Computed properties of NaZnBiSb (I4/mmm)

This crystal was derived from SrZnBiSb (I4/mmm; itself a constructed crystal) by replacing Sr by Na.

We optimised the atoms and lattice with plane-wave r2SCAN in our DFT code, keeping the symmetry. For comparison we relaxed it with PBEsol (our DFT code) and the machine-learned potential PET-OMat-S.

Computing times, on virtual CPUs of a shared AMD EPYC server
Method | k-points | One run
r2SCAN (our DFT code) | 9×9×9 | 2 min on 1 CPU
PBEsol (our DFT code) | 9×9×9 | 66 s on 1 CPU
r2SCAN+SOC (our DFT code) | 9×9×9 | 2.5 min on 4 CPUs
r2SCAN-L (VASP) | 9×9×9 | not given
HSE06 (our DFT code) | 9×9×9 | 42 s on 16 CPUs
PET-OMat-S | n/a | under 1 s on 1 CPU
One run is the wall time to compute the 8-atom cell from scratch, at fixed geometry with those k-points, plus any analysis of its bands, orbitals and charges, which differs between methods.

A machine-learned potential finds that this structure, once disturbed, distorts and gains at least 18 meV per atom. The density of states is a broadened average over interpolated bands, and can be 20% or more from the value at the Fermi level itself.

Formation energy (eV/atom): r2SCAN gives −0.191, PBEsol gives −0.117, PET-OMat-S gives −0.134
Volume per atom (Å³): r2SCAN gives 28.12, PBEsol gives 26.50, PET-OMat-S gives 28.03
Bulk modulus (GPa): r2SCAN gives 26, PBEsol gives 22, PET-OMat-S gives 23
Density of states at E_F (states/eV per atom): r2SCAN gives 0.39, PBEsol gives 0.44
Shear modulus (GPa): r2SCAN gives 10, PET-OMat-S gives 8
Debye temperature from elasticity (K): r2SCAN gives 138, PET-OMat-S gives 121
Highest phonon at Γ (cm⁻¹): PBEsol gives 168, PET-OMat-S gives 159

It has no band gap in r2SCAN, and the states at the Fermi level are mainly Sb p and Bi p. It has none in HSE06 either. Local-orbital LDA in the program SIESTA disagrees on the volume per atom, giving 24.34 Å³.

At 0 K, PBEsol finds it unstable, with imaginary vibration at the zone centre (down to 41i cm⁻¹).

The crystal is tetragonal, I4/mmm (No. 139), with a = 4.339 Å, c = 23.899 Å. Its sites are Zn 4d (0, 1/2, 1/4); Na 4e (0, 0, 0.1245); Sb 4e (0, 0, 0.3212); Bi 4c (0, 1/2, 0).